Relaxed structures: Pm-3m TmMg(111) on I4122 CdAs2(100)

3 cells of TmMg(111) on 2 of CdAs2(100), with [11-2] along [01-1]; the film is strained by +2.7% and +0.9% in the plane and −0.4% along its normal. The learned potential PET-MAD placed the film on the substrate, for up to three pairs of terminations. DFT then relaxed up to 6 Å on each side of the interface, with the rest of the substrate held and the rest of the film rigid, and the same atoms of each slab alone.

The interface (48 As, 24 Cd, 18 Mg and 18 Tm atoms), relaxed in r2SCAN+rVV10:
108
Lattice="4.7008 7.9968 0 -4.7008 7.9968 0 0 0 50.4" pbc="T T F"
Cd 0.081 0.507 7.223
Cd 0.081 8.504 7.223
As -2.71 10.205 7.312
As 1.991 10.205 7.312
As 0.592 3.607 8.75
As 0.592 11.603 8.75
As -1.85 8.545 8.923
As 2.851 8.545 8.923
As -0.537 2.097 10.319
As -0.538 10.094 10.319
Cd 2.3 4.062 10.738
Cd 2.3 12.059 10.738
Cd -3.612 8.087 11.001
Cd 1.089 8.087 11.001
As -0.594 5.995 11.362
As -0.594 13.991 11.362
As 0.588 4.482 12.86
As -1.763 7.513 12.86
As 2.938 7.513 12.86
As 0.588 12.479 12.86
As -2.938 5.998 14.375
As 1.763 5.998 14.375
Cd 0 0 14.859
Cd -1.175 3.998 14.859
Cd 0 7.997 14.859
Cd -1.175 11.995 14.859
As -2.938 9.996 15.343
As 1.763 9.996 15.343
As 0.588 3.514 16.859
As -1.763 8.481 16.859
As 2.938 8.481 16.859
As 0.588 11.511 16.859
As -0.588 1.999 18.374
As -0.588 9.996 18.374
Cd -2.35 3.998 18.858
Cd 2.35 3.998 18.858
Cd -3.526 7.997 18.858
Cd 1.175 7.997 18.858
As -0.588 5.998 19.342
As -0.588 13.994 19.342
As 0.588 4.482 20.857
As -1.763 7.513 20.857
As 2.938 7.513 20.857
As 0.588 12.479 20.857
As -2.938 5.998 22.372
As 1.763 5.998 22.372
Cd 0 0 22.856
Cd -1.175 3.998 22.856
Cd 0 7.997 22.856
Cd -1.175 11.995 22.856
As -2.938 9.996 23.34
As 1.763 9.996 23.34
As 0.588 3.514 24.855
As -1.763 8.481 24.855
As 2.938 8.481 24.855
As 0.588 11.511 24.855
As -0.54 1.966 26.369
As -0.613 10.024 26.375
Cd -2.239 4.057 26.709
Cd -3.575 7.72 26.749
Cd 2.388 4.091 26.818
Cd 1.232 8.037 26.926
As -0.718 6.216 27.194
As -0.754 14.152 27.945
As 0.384 4.421 28.626
As 0.635 12.268 28.674
As 2.332 9.265 29.129
Tm -0.956 6.63 29.893
Tm 4.49 7.687 30.332
Cd 2.238 5.08 30.373
As -2.415 9.045 30.386
Cd -0.992 3.28 30.614
Tm 0.049 10.398 30.69
As 1.437 7.849 30.913
As 1.401 13.258 30.852
Tm 1.497 2.675 32.599
Mg -0.81 12.956 32.59
Mg -1.791 7.801 32.721
Mg 3.03 9.559 32.675
Tm -2.484 4.572 33.416
Tm 1.474 6.993 33.491
Mg 0.088 10.042 34.272
Mg 0.146 15.426 34.338
Mg 0.248 4.475 34.81
Tm -1.423 7.298 35.713
Tm 3.164 9.943 35.748
Tm -1.371 12.685 35.668
Mg 1.68 7.315 36.701
Mg -3.021 9.98 36.701
Mg 1.68 12.646 36.701
Tm 0.113 4.649 37.776
Tm 0.113 9.98 37.776
Tm 0.113 15.311 37.776
Mg -1.467 7.315 38.817
Mg 3.234 9.981 38.817
Mg -1.467 12.646 38.817
Tm 1.652 7.315 39.98
Tm -3.049 9.98 39.98
Tm 1.652 12.646 39.98
Mg 0.08 4.648 41.22
Mg 0.08 9.98 41.22
Mg 0.08 15.311 41.22
Tm -1.507 7.312 41.99
Tm 3.193 9.978 41.99
Tm -1.507 12.644 41.99
Mg 1.599 7.314 43.022
Mg -3.102 9.979 43.022
Mg 1.599 12.645 43.022

The strained slab of Pm-3m TmMg(111) alone (18 Mg and 18 Tm atoms), relaxed in r2SCAN+rVV10:
36
Lattice="4.7008 7.9968 0 -4.7008 7.9968 0 0 0 25.6" pbc="T T F"
Tm 0.06 4.677 7.119
Tm 0.053 10.004 7.12
Tm 0.058 15.341 7.12
Mg -1.509 7.34 8.041
Mg 3.191 10.009 8.035
Mg -1.507 12.674 8.038
Tm 1.606 7.344 9.061
Tm -3.097 10.009 9.06
Tm 1.604 12.672 9.061
Mg 0.018 4.679 10.223
Mg 0.019 10.01 10.223
Mg 0.021 15.339 10.223
Tm 3.139 10.009 11.248
Tm -1.564 12.676 11.249
Tm -1.562 7.346 11.25
Mg 1.557 7.346 12.318
Mg -3.143 10.011 12.318
Mg 1.557 12.677 12.318
Tm -0.01 4.68 13.393
Tm -0.01 10.011 13.393
Tm -0.01 15.342 13.393
Mg -1.59 7.346 14.434
Mg 3.111 10.012 14.434
Mg -1.59 12.677 14.434
Tm 1.529 7.346 15.597
Tm -3.172 10.011 15.597
Tm 1.529 12.677 15.597
Mg -0.043 4.679 16.837
Mg -0.043 10.011 16.837
Mg -0.043 15.342 16.837
Tm -1.63 7.344 17.607
Tm 3.071 10.009 17.607
Tm -1.63 12.675 17.607
Mg 1.477 7.345 18.639
Mg -3.224 10.01 18.639
Mg 1.476 12.676 18.639

The interface (48 As, 24 Cd, 18 Mg and 18 Tm atoms), relaxed in r2SCAN+rVV10:
108
Lattice="4.7008 7.9968 0 -4.7008 7.9968 0 0 0 50.4" pbc="T T F"
Cd 0.081 0.507 7.275
Cd 0.081 8.504 7.275
As -2.71 10.205 7.363
As 1.991 10.205 7.363
As 0.592 3.607 8.802
As 0.592 11.603 8.802
As -1.85 8.545 8.974
As 2.851 8.545 8.974
As -0.537 2.097 10.371
As -0.538 10.094 10.371
Cd 2.3 4.062 10.789
Cd 2.3 12.059 10.789
Cd -3.612 8.087 11.053
Cd 1.089 8.087 11.053
As -0.594 5.995 11.414
As -0.594 13.991 11.414
As 0.588 4.482 12.912
As -1.763 7.513 12.912
As 2.938 7.513 12.912
As 0.588 12.479 12.912
As -2.938 5.998 14.427
As 1.763 5.998 14.427
Cd 0 0 14.911
Cd -1.175 3.998 14.911
Cd 0 7.997 14.911
Cd -1.175 11.995 14.911
As -2.938 9.996 15.395
As 1.763 9.996 15.395
As 0.588 3.514 16.91
As -1.763 8.481 16.91
As 2.938 8.481 16.91
As 0.588 11.511 16.91
As -0.588 1.999 18.425
As -0.588 9.996 18.425
Cd -2.35 3.998 18.909
Cd 2.35 3.998 18.909
Cd -3.526 7.997 18.909
Cd 1.175 7.997 18.909
As -0.588 5.998 19.393
As -0.588 13.994 19.393
As 0.588 4.482 20.909
As -1.763 7.513 20.909
As 2.938 7.513 20.909
As 0.588 12.479 20.909
As -2.938 5.998 22.424
As 1.763 5.998 22.424
Cd 0 0 22.908
Cd -1.175 3.998 22.908
Cd 0 7.997 22.908
Cd -1.175 11.995 22.908
As -2.938 9.996 23.392
As 1.763 9.996 23.392
As 0.588 3.514 24.907
As -1.763 8.481 24.907
As 2.938 8.481 24.907
As 0.588 11.511 24.907
As -0.577 1.995 26.434
As -0.592 9.991 26.414
Cd 1.073 7.855 26.705
Cd -2.288 12.049 26.865
Cd -3.431 8.046 27.043
Cd 2.264 11.895 27.032
As -0.725 5.995 27.421
As -0.38 13.887 27.518
As 2.992 7.661 28.655
As 0.629 4.495 28.813
As -1.55 7.731 28.998
As 0.514 12.167 29.13
As 1.662 6.248 30.114
Cd -1.572 10.958 30.387
Mg -0.241 14.347 30.742
Cd 3.323 9.356 30.789
Mg 0.211 8.551 31
As -2.298 6.575 31.075
Mg 0.337 3.754 31.379
Tm 1.689 11.901 31.741
Tm -2.937 8.963 32.352
Tm 1.996 6.4 32.766
Mg -1.198 11.652 33.342
Mg -1.146 6.272 33.442
Mg 3.429 9.25 33.524
Tm 0.288 14.378 34.379
Tm 0.315 9.043 34.476
Tm 0.496 3.747 34.602
Mg 1.957 11.726 35.311
Mg -2.779 9.017 35.554
Mg 1.953 6.433 35.763
Tm -1.177 6.397 36.606
Tm 3.523 9.062 36.606
Tm -1.177 11.728 36.606
Mg 0.39 3.731 37.68
Mg 0.39 9.062 37.68
Mg 0.39 14.394 37.68
Tm 1.975 6.397 38.783
Tm -2.726 9.062 38.783
Tm 1.975 11.728 38.783
Mg -1.152 6.398 39.869
Mg 3.549 9.064 39.869
Mg -1.152 11.729 39.869
Tm 0.422 3.732 41.019
Tm 0.422 9.063 41.019
Tm 0.422 14.394 41.019
Mg 1.999 6.398 42.052
Mg -2.702 9.063 42.052
Mg 1.999 11.729 42.052
Tm -1.12 6.396 43.021
Tm 3.581 9.062 43.021
Tm -1.12 11.727 43.021

The strained slab of Pm-3m TmMg(111) alone (18 Mg and 18 Tm atoms), relaxed in r2SCAN+rVV10:
36
Lattice="4.7008 7.9968 0 -4.7008 7.9968 0 0 0 25.6" pbc="T T F"
Mg 0.339 3.738 7.057
Mg 0.338 9.082 7.055
Mg 0.325 14.407 7.051
Tm 1.934 6.41 8.173
Tm -2.758 9.066 8.172
Tm 1.942 11.749 8.171
Mg -1.184 6.409 8.832
Mg 3.514 9.077 8.812
Mg -1.188 11.739 8.812
Tm 0.387 3.739 10.068
Tm 0.387 9.078 10.067
Tm 0.381 14.406 10.065
Mg 1.966 6.409 11.258
Mg -2.73 9.071 11.258
Mg 1.971 11.743 11.257
Tm -1.15 6.408 12.213
Tm 3.551 9.074 12.213
Tm -1.15 11.74 12.213
Mg 0.417 3.743 13.288
Mg 0.417 9.074 13.288
Mg 0.417 14.405 13.288
Tm 2.002 6.408 14.391
Tm -2.699 9.074 14.391
Tm 2.002 11.739 14.391
Mg -1.124 6.41 15.477
Mg 3.576 9.075 15.477
Mg -1.124 11.741 15.477
Tm 0.449 3.743 16.627
Tm 0.449 9.074 16.627
Tm 0.449 14.406 16.627
Mg 2.026 6.409 17.66
Mg -2.675 9.075 17.66
Mg 2.026 11.74 17.66
Tm -1.093 6.408 18.629
Tm 3.608 9.073 18.629
Tm -1.093 11.739 18.629
